Relaxed surfaces of ZnFe2O4 (Fd-3m)

Miller indices refer to the conventional cell with roughly a = 8.4 Å. A slab's termination, or an adsorbate's site, needn't be the most stable one. Unless it was free, the lattice is the bulk crystal's, which may come from another functional.

A (311) slab (40 Fe, 80 O and 20 Zn atoms), relaxed in r2SCAN+U with the first 48 atoms held:
140
Lattice="10.354 0 0 -3.469 11.4375 0 0 0 26.8673" pbc="T T F"
Fe 6.042 3.375 11.599
Fe 4.308 9.094 11.599
O 2.731 2.373 12.212
O 7.767 2.46 12.159
O 6.979 5.086 12.162
O 0.996 8.092 12.212
O 6.033 8.179 12.159
O 5.244 10.805 12.162
O 1.802 5.21 12.365
O 0.067 10.929 12.365
Zn 0.871 1.813 12.555
Zn -0.864 7.532 12.555
Fe 4.321 1.294 12.872
Fe 3.458 4.151 12.874
Fe 8.635 4.151 12.874
Fe 2.586 7.013 12.872
Fe 1.723 9.87 12.874
Fe 6.9 9.87 12.874
Zn 7.775 0.773 13.191
Zn 6.041 6.492 13.191
O 5.115 3.093 13.385
O 3.381 8.811 13.385
O 5.909 0.215 13.533
O 4.174 5.933 13.533
O 0.875 0.131 13.585
O -0.062 3.214 13.584
O -0.86 5.849 13.585
O -1.796 8.933 13.584
Fe 0.865 4.933 14.145
Fe -0.869 10.652 14.145
O 3.536 0.926 14.708
O 2.59 4.019 14.705
O 1.802 6.645 14.708
O 0.856 9.737 14.705
O 7.908 3.932 14.758
O 6.173 9.65 14.758
O 8.713 1.05 14.911
O 6.979 6.769 14.911
Zn 6.048 3.371 15.101
Zn 4.313 9.09 15.101
Fe -0.856 2.853 15.419
Fe -1.719 5.71 15.42
Fe 3.458 5.709 15.42
Fe -2.591 8.571 15.419
Fe -3.454 11.428 15.42
Fe 1.723 11.428 15.42
Zn 2.598 2.331 15.738
Zn 0.864 8.05 15.738
O 7.196 2.02 6.995
O 5.461 7.739 6.995
O 1.044 4.99 7.139
O -0.69 10.709 7.139
O 1.934 2.138 7.358
O 0.2 7.857 7.358
Fe 8.541 1.244 7.836
Zn -0.66 4.567 7.783
Fe 6.806 6.963 7.837
Zn -2.394 10.286 7.783
Fe 3.418 0.961 7.86
Fe 2.528 3.952 7.873
Fe 1.683 6.68 7.86
Fe 0.794 9.67 7.873
O 10.142 0.149 8.314
Zn 6.081 2.805 8.262
O 3.315 5.681 8.275
O 8.408 5.868 8.314
Zn 4.346 8.524 8.262
O 1.581 11.4 8.274
O 4.199 2.797 8.398
O 2.465 8.516 8.398
O -0.832 2.803 8.499
O -2.566 8.522 8.499
Fe 0.883 1.832 8.977
Fe -0.852 7.551 8.978
O 7.862 0.838 9.638
O 2.546 0.871 9.643
O 0.812 6.59 9.643
O 6.128 6.557 9.638
O 1.785 3.529 9.656
O 0.05 9.248 9.656
O 6.982 3.642 9.793
O 5.247 9.361 9.793
Zn 5.982 0.201 9.967
Zn 4.247 5.92 9.967
Fe 7.709 5.454 10.313
Fe 5.975 11.173 10.313
Fe 3.455 2.586 10.352
Fe 8.657 2.598 10.4
Fe 1.72 8.304 10.352
Fe 6.922 8.317 10.4
Zn 0.859 4.932 10.72
Zn -0.876 10.651 10.72
O -0.068 1.507 10.79
O -1.803 7.226 10.79
O -1.028 4.394 10.922
O -2.762 10.113 10.922
O 5.118 1.66 10.994
O 4.322 4.273 11.008
O 3.384 7.378 10.994
O 2.588 9.991 11.008
O -0.054 4.635 15.907
O -1.788 10.354 15.907
O 0.733 1.779 16.012
O 5.145 4.786 16.036
O -1.001 7.498 16.012
O 3.41 10.505 16.036
O 6.064 1.677 16.053
O 4.329 7.395 16.053
Fe 7.708 0.826 16.739
Fe 5.973 6.545 16.739
O 7.761 5.616 17.231
O 6.026 11.335 17.231
O 8.759 2.494 17.278
O 2.751 5.414 17.303
O 7.025 8.213 17.278
O 1.017 11.133 17.303
O 3.516 2.62 17.417
O 1.782 8.339 17.417
Zn 0.925 4.781 17.746
Zn -0.81 10.5 17.746
Fe 4.439 4.357 17.826
Fe 2.704 10.076 17.826
Fe 0.132 1.554 17.899
Zn 7.56 3.848 17.918
Fe -1.603 7.273 17.899
Zn 5.825 9.567 17.918
Fe 5.194 1.479 18.269
Fe 3.459 7.198 18.269
O 6.817 0.393 18.409
O 5.082 6.111 18.409
O 1.569 0.464 18.536
O 5.884 3.302 18.483
O -0.165 6.183 18.536
O 4.149 9.021 18.483
O 0.962 3.073 18.705
O -0.772 8.791 18.705
Fe 2.558 2.01 19.045
Fe 0.824 7.729 19.045
O 4.094 1.453 19.756
O 2.36 7.171 19.756

A (310) slab (32 Fe, 64 O and 16 Zn atoms), relaxed in r2SCAN+U:
112
Lattice="8.4594 0 0 0 13.3499 0 0 0 24.9262" pbc="T T F"
O 4.593 11.364 7.124
O 8.182 11.645 7.067
Fe 6.297 11.835 7.407
O 1.895 6.761 7.619
O 6.539 0.405 7.786
Fe 0.176 6.845 7.933
O 6.675 6.803 7.891
Fe 0.096 13.344 7.907
O 1.999 0.157 7.975
Zn 0.678 10.351 8.08
Zn 6.759 2.373 8.303
O 4.167 2.167 8.443
O 0.164 1.931 8.526
O 4.389 8.723 8.486
Fe 2.21 2.005 8.607
Fe 6.257 8.598 8.612
O 8.325 8.708 8.551
Fe 4.199 10.612 8.832
Zn 3.142 7.308 8.937
O 6.305 10.642 9.01
O 2.235 3.869 9.063
Zn 5.097 0.643 9.209
Fe 4.117 3.933 9.249
O 6.194 3.974 9.158
O 2.199 10.735 9.171
Fe 6.373 5.929 9.616
O 4.333 5.862 9.749
O 8.405 6.111 9.783
O 4.144 12.499 9.84
Fe 2.17 12.674 9.792
O 0.101 12.763 9.793
Zn 1.088 4.649 10.411
O 6.453 7.899 10.414
Fe 0.059 1.336 10.522
O 2.075 1.27 10.451
O 6.456 1.426 10.539
Fe 0 8.015 10.535
Zn 7.387 11.32 10.517
O 2.034 8.036 10.551
O 4.149 10.098 11.048
O 4.321 3.441 11.15
Fe 2.175 9.977 11.082
O 8.393 3.219 11.209
Fe 6.368 3.353 11.188
O 0.112 9.913 11.189
O 6.277 5.288 11.609
Fe 4.264 5.389 11.744
O 2.223 11.934 11.684
Zn 5.3 8.711 11.803
Fe 4.272 11.93 11.758
Zn 3.191 2.005 11.903
O 2.232 5.392 11.884
O 6.287 12.077 11.922
O 8.383 0.764 12.429
Fe 2.124 7.345 12.44
O 4.345 0.54 12.475
Fe 6.354 0.665 12.487
O 4.153 7.245 12.499
O 0.116 7.469 12.452
O 6.462 2.618 13.044
Zn 7.42 6.004 13.023
O 2.057 9.283 13.006
Zn 1.071 12.649 13.124
Fe 0.035 2.621 13.183
Fe 0.042 9.43 13.169
O 6.452 9.425 13.243
O 2.048 2.721 13.319
Fe 2.139 4.657 13.739
O 4.163 4.791 13.718
O 4.342 11.447 13.739
O 0.092 4.569 13.778
Fe 6.405 11.383 13.845
O 8.379 11.261 13.88
O 2.227 6.584 14.389
Fe 4.289 6.674 14.405
Zn 3.157 10.039 14.41
Fe 4.23 13.345 14.392
O 6.264 13.324 14.377
O 2.224 0.111 14.513
Zn 5.318 3.361 14.516
O 6.305 6.74 14.476
O 4.176 1.898 15.144
O 4.33 8.596 15.135
Fe 6.4 8.686 15.135
O 8.374 8.861 15.088
O 0.103 2.148 15.178
Fe 2.143 2.081 15.311
Fe 8.347 4.076 15.678
Zn 0.867 7.366 15.717
O 1.964 4.036 15.77
O 6.428 10.624 15.756
O 6.464 4.141 15.864
O 2.075 10.718 15.917
Zn 7.372 0.702 15.989
Fe 8.429 10.748 16.095
Fe 6.44 6.005 16.32
Fe 2.028 12.761 16.315
O 4.394 6.079 16.401
O 0.16 12.637 16.441
O 4.095 12.651 16.377
O 8.397 5.842 16.484
Zn 2.529 5.637 16.623
Zn 4.907 11.007 16.847
O 2.446 1.207 17.037
Fe 4.406 1.165 16.994
O 6.229 7.852 16.952
Fe 4.326 8.015 17.02
O 2.309 7.605 17.141
O 6.125 1.249 17.308
Fe 2.067 9.524 17.519
O 0.364 9.996 17.803
O 3.952 9.714 17.86

A (311) slab (40 Fe, 80 O and 20 Zn atoms), relaxed in r2SCAN+U with the first 46 atoms held:
140
Lattice="10.354 0 0 -3.469 11.4375 0 0 0 26.3113" pbc="T T F"
O 5.115 1.656 11.041
O 4.317 4.291 11.042
O -1.003 4.375 10.991
O 3.381 7.375 11.041
O 2.583 10.01 11.042
O -2.737 10.094 10.991
Fe 6.042 3.375 11.603
Fe 4.308 9.094 11.603
O 2.731 2.373 12.216
O 7.767 2.46 12.162
O 6.979 5.086 12.166
O 0.996 8.092 12.216
O 6.033 8.179 12.162
O 5.244 10.805 12.166
O 1.802 5.21 12.369
O 0.067 10.929 12.369
Zn 0.871 1.813 12.558
Zn -0.864 7.532 12.558
Fe 4.321 1.294 12.876
Fe 3.458 4.151 12.878
Fe 8.635 4.151 12.877
Fe 2.586 7.013 12.876
Fe 1.723 9.87 12.878
Fe 6.9 9.87 12.877
Zn 7.775 0.773 13.195
Zn 6.041 6.492 13.195
O 5.115 3.093 13.389
O 3.381 8.811 13.389
O 5.909 0.215 13.537
O 4.174 5.933 13.537
O 0.875 0.131 13.588
O -0.062 3.214 13.588
O -0.86 5.849 13.588
O -1.796 8.933 13.588
Fe 0.865 4.933 14.149
Fe -0.869 10.652 14.149
O 3.536 0.926 14.712
O 2.59 4.019 14.708
O 1.802 6.645 14.712
O 0.856 9.737 14.708
O 7.908 3.932 14.762
O 6.173 9.65 14.762
O 8.713 1.05 14.915
O 6.979 6.769 14.915
Zn 6.048 3.371 15.105
Zn 4.313 9.09 15.105
O 7.146 1.991 7.196
O 0.981 4.968 7.202
O 6.181 5.138 7.2
O 5.412 7.71 7.196
O -0.754 10.687 7.202
O 4.447 10.857 7.2
O 1.934 2.128 7.371
O 0.2 7.846 7.371
Fe 8.403 0.967 7.777
Zn -0.741 4.455 7.766
Fe 6.669 6.686 7.777
Zn -2.475 10.173 7.766
Fe 3.414 0.955 7.859
Fe 2.509 3.941 7.868
Fe 1.679 6.674 7.859
Fe 0.775 9.659 7.868
Zn 6.107 3.393 8.037
Zn 4.372 9.111 8.037
O 3.247 5.653 8.327
O 1.512 11.372 8.327
O 10.208 0.133 8.446
O 9.446 2.658 8.448
O 4.217 2.826 8.421
O 8.473 5.852 8.446
O 7.711 8.377 8.448
O 2.483 8.544 8.421
Fe 0.855 1.814 8.964
Fe -0.88 7.533 8.964
O 2.561 0.899 9.675
O 1.771 3.51 9.674
O 0.827 6.618 9.675
O 0.037 9.229 9.674
O 7.873 0.805 9.76
O 6.139 6.524 9.76
Zn 6.006 0.243 9.91
O 6.992 3.655 9.865
Zn 4.271 5.962 9.91
O 5.257 9.373 9.865
Fe 3.491 2.603 10.272
Fe 8.625 2.571 10.308
Fe 7.742 5.47 10.309
Fe 1.757 8.322 10.272
Fe 6.89 8.29 10.308
Fe 6.008 11.189 10.309
Zn 0.858 4.933 10.654
Zn -0.876 10.652 10.654
O -0.068 1.532 10.848
O -1.803 7.25 10.848
Fe -0.841 2.86 15.387
Fe -1.711 5.706 15.382
Fe 3.429 5.699 15.39
Fe -2.575 8.578 15.387
Fe -3.445 11.425 15.382
Fe 1.694 11.417 15.39
Zn 2.612 2.335 15.699
Zn 0.878 8.054 15.699
O -0.073 4.647 15.953
O -1.807 10.366 15.953
O 6.054 1.69 16.101
O 0.748 1.776 16.07
O 5.123 4.78 16.104
O 4.319 7.409 16.101
O -0.986 7.495 16.07
O 3.388 10.499 16.104
Fe 7.799 0.791 16.699
Fe 6.065 6.51 16.699
O 8.713 2.471 17.283
O 7.754 5.595 17.277
O 6.979 8.189 17.283
O 6.02 11.314 17.277
O 2.711 5.475 17.432
O 0.977 11.194 17.432
O 3.598 2.619 17.491
O 1.864 8.338 17.491
Zn 0.768 4.882 17.768
Zn -0.967 10.601 17.768
Fe 0.101 1.56 17.92
Fe 5.284 1.585 17.884
Fe 4.435 4.464 17.892
Fe -1.634 7.279 17.92
Fe 3.55 7.304 17.884
Fe 2.701 10.183 17.892
Zn 7.556 3.825 17.953
Zn 5.822 9.544 17.953
O 6.791 0.489 18.427
O 5.056 6.208 18.427
O 5.839 3.317 18.58
O 4.105 9.036 18.58
O 1.513 0.522 18.76
Fe 2.345 2.222 18.847
O 0.726 3.199 18.752
O -0.221 6.241 18.76
Fe 0.61 7.941 18.847
O -1.009 8.918 18.752

A (100) slab (16 Fe, 32 O and 8 Zn atoms), relaxed in r2SCAN+U with the first 28 atoms held:
56
Lattice="5.9702 0 0 0 5.9702 0 0 0 30.085" pbc="T T F"
Zn 4.478 0 11.3
O 0.117 2.985 12.274
O 2.869 2.985 12.274
O 0.119 0 12.447
O 2.866 0 12.447
Fe 1.493 1.492 12.355
Fe 1.493 4.478 12.355
Zn 4.478 2.985 13.415
O 1.493 1.374 14.382
O 1.493 4.597 14.382
Fe 0 0 14.474
Fe 2.985 0 14.474
O 4.478 1.376 14.556
O 4.478 4.594 14.556
Zn 1.493 2.985 15.529
O 3.102 0 16.503
O 5.854 0 16.503
Fe 4.478 1.493 16.584
Fe 4.478 4.478 16.584
O 3.104 2.985 16.677
O 5.851 2.985 16.677
Zn 1.493 0 17.644
O 4.478 1.611 18.612
O 4.478 4.359 18.612
Fe 0 2.985 18.704
Fe 2.985 2.985 18.704
O 1.493 1.609 18.785
O 1.493 4.361 18.785
Zn 1.493 2.985 7.772
O 3.245 2.985 7.916
O 5.711 2.985 7.916
O 3.139 0 7.987
O 5.816 0 7.987
Fe 4.478 1.383 8.191
Fe 4.478 4.587 8.191
Zn 1.493 0 9.093
O 4.478 1.608 10.109
O 4.478 4.362 10.109
O 1.493 1.633 10.213
O 1.493 4.337 10.213
Fe 2.998 2.985 10.302
Fe 5.957 2.985 10.302
Zn 4.478 0 19.738
O 0.103 2.985 20.741
O 2.882 2.985 20.741
O 0.124 0 20.826
O 2.861 0 20.826
Fe 1.493 1.517 20.848
Fe 1.493 4.453 20.848
Zn 4.478 2.985 21.998
Fe 3.018 0 22.797
Fe 5.937 0 22.797
O 1.493 1.235 22.822
O 1.493 4.735 22.822
O 4.478 1.262 22.936
O 4.478 4.708 22.936

A (110) slab (16 Fe, 32 O and 8 Zn atoms), relaxed in r2SCAN+U:
56
Lattice="5.9702 0 0 0 8.4594 0 0 0 26.3181" pbc="T T F"
O 2.985 6.604 7.118
O 2.985 1.854 7.368
Fe 2.985 8.336 7.38
Zn 2.985 5.31 8.502
O 1.58 0.134 8.736
O 4.39 0.134 8.736
Fe 1.627 2.225 8.746
Fe 4.344 2.225 8.746
O 1.458 4.087 8.737
O 4.512 4.087 8.737
Zn 0 7.665 9.101
O 0 2.136 9.923
Fe 0 4.262 9.974
O 2.985 2.019 10.156
O 0 6.236 10.3
O 2.985 6.433 10.302
Fe 2.985 8.434 10.262
Zn 0 1.078 11.626
O 1.36 4.288 11.648
O 4.611 4.288 11.648
Zn 2.985 3.211 11.731
Fe 1.509 6.28 11.678
Fe 4.461 6.28 11.678
O 1.592 8.345 11.682
O 4.378 8.345 11.682
O 0 6.228 13.035
Fe 0 4.196 13.102
O 2.985 6.406 13.059
Fe 2.985 8.425 13.217
O 2.985 1.999 13.283
O 0 2.176 13.259
Fe 1.476 2.05 14.64
Fe 4.495 2.05 14.64
O 1.393 4.115 14.636
O 4.577 4.115 14.636
Zn 0 7.441 14.588
O 1.625 0.058 14.671
O 4.345 0.058 14.671
Zn 2.985 5.307 14.692
O 2.985 2.006 16.018
O 0 2.203 16.016
Fe 0 4.204 16.056
O 0 6.249 16.162
Fe 2.985 0.032 16.345
O 2.985 6.366 16.395
Zn 2.985 3.435 17.218
O 1.405 4.364 17.582
O 4.566 4.364 17.582
Fe 1.358 6.454 17.572
Fe 4.612 6.454 17.572
O 1.527 8.317 17.581
O 4.444 8.317 17.581
Zn 0 1.08 17.817
Fe 0 4.107 18.939
O 0 6.084 18.95
O 0 2.374 19.2

A (100) slab (32 Fe, 64 O and 16 Zn atoms), relaxed in r2SCAN+U with the first 58 atoms held:
112
Lattice="5.9702 0 0 0 11.9405 0 0 0 31.0589" pbc="T T F"
Zn 0 4.478 11.3
Zn 0 10.448 11.3
O 1.611 1.493 12.267
O 4.359 1.493 12.267
O 1.611 7.463 12.267
O 4.359 7.463 12.267
Fe 2.985 0 12.36
Fe 2.985 2.985 12.36
O 1.609 4.478 12.441
O 4.361 4.478 12.441
Fe 2.985 5.97 12.36
Fe 2.985 8.955 12.36
O 1.609 10.448 12.441
O 4.361 10.448 12.441
Zn 0 1.493 13.415
Zn 0 7.463 13.415
O 2.985 3.102 14.388
O 2.985 5.854 14.388
O 2.985 9.072 14.388
O 2.985 11.824 14.388
Fe 1.492 4.478 14.47
Fe 4.478 4.478 14.47
Fe 1.492 10.448 14.47
Fe 4.478 10.448 14.47
O 0 3.104 14.562
O 0 5.851 14.562
O 0 9.074 14.562
O 0 11.822 14.562
Zn 2.985 1.493 15.529
Zn 2.985 7.463 15.529
O 1.374 4.478 16.497
O 4.597 4.478 16.497
O 1.374 10.448 16.497
O 4.597 10.448 16.497
Fe 0 0 16.589
Fe 0 2.985 16.589
Fe 0 5.97 16.589
Fe 0 8.956 16.589
O 1.376 1.493 16.67
O 4.594 1.493 16.67
O 1.376 7.463 16.67
O 4.594 7.463 16.67
Zn 2.985 4.478 17.644
Zn 2.985 10.448 17.644
O 0 0.117 18.618
O 0 2.869 18.618
O 0 6.087 18.618
O 0 8.839 18.618
Fe 1.493 1.493 18.699
Fe 4.478 1.493 18.699
Fe 1.493 7.463 18.699
Fe 4.478 7.463 18.699
O 2.985 0.119 18.792
O 2.985 2.866 18.792
O 2.985 6.089 18.792
O 2.985 8.837 18.792
Zn 0 4.478 19.759
Zn 0 10.448 19.759
Zn 2.985 7.463 7.797
O 1.327 4.482 8.048
O 4.644 4.482 8.048
O 1.327 10.443 8.048
O 4.644 10.443 8.048
O 1.243 7.463 8.083
O 4.727 7.463 8.083
Fe 0 0.005 8.234
O 1.297 1.493 8.238
O 4.673 1.493 8.238
Fe 0 2.98 8.234
Fe 0 5.802 8.232
Fe 0 9.123 8.232
Zn 2.985 4.351 9.034
Zn 2.985 10.574 9.034
O 0 0.104 10.211
Fe 1.514 1.493 10.191
Fe 4.456 1.493 10.191
O 0 2.881 10.211
O 0 6.107 10.193
O 0 8.819 10.193
O 2.985 0.108 10.343
O 2.985 2.877 10.343
O 2.985 6.113 10.257
Fe 1.485 7.463 10.29
Fe 4.485 7.463 10.29
O 2.985 8.813 10.257
O 1.596 7.463 20.731
O 4.374 7.463 20.731
O 1.639 1.493 20.786
O 4.332 1.493 20.786
Fe 2.985 3.023 20.761
Fe 2.985 11.903 20.761
O 1.611 4.459 20.853
O 4.359 4.459 20.853
Fe 2.985 6.018 20.88
Fe 2.985 8.907 20.88
O 1.611 10.467 20.853
O 4.359 10.467 20.853
Zn 0 1.493 22.001
Zn 0 7.463 21.989
Fe 1.409 4.545 22.826
Fe 4.561 4.545 22.826
O 2.985 5.727 22.814
O 2.985 9.199 22.814
Fe 1.409 10.381 22.826
Fe 4.561 10.381 22.826
O 0 3.173 23.003
O 2.985 3.219 22.997
O 0 5.818 22.995
O 0 9.107 22.995
O 2.985 11.707 22.997
O 0 11.753 23.003
Zn 2.985 1.493 23.304
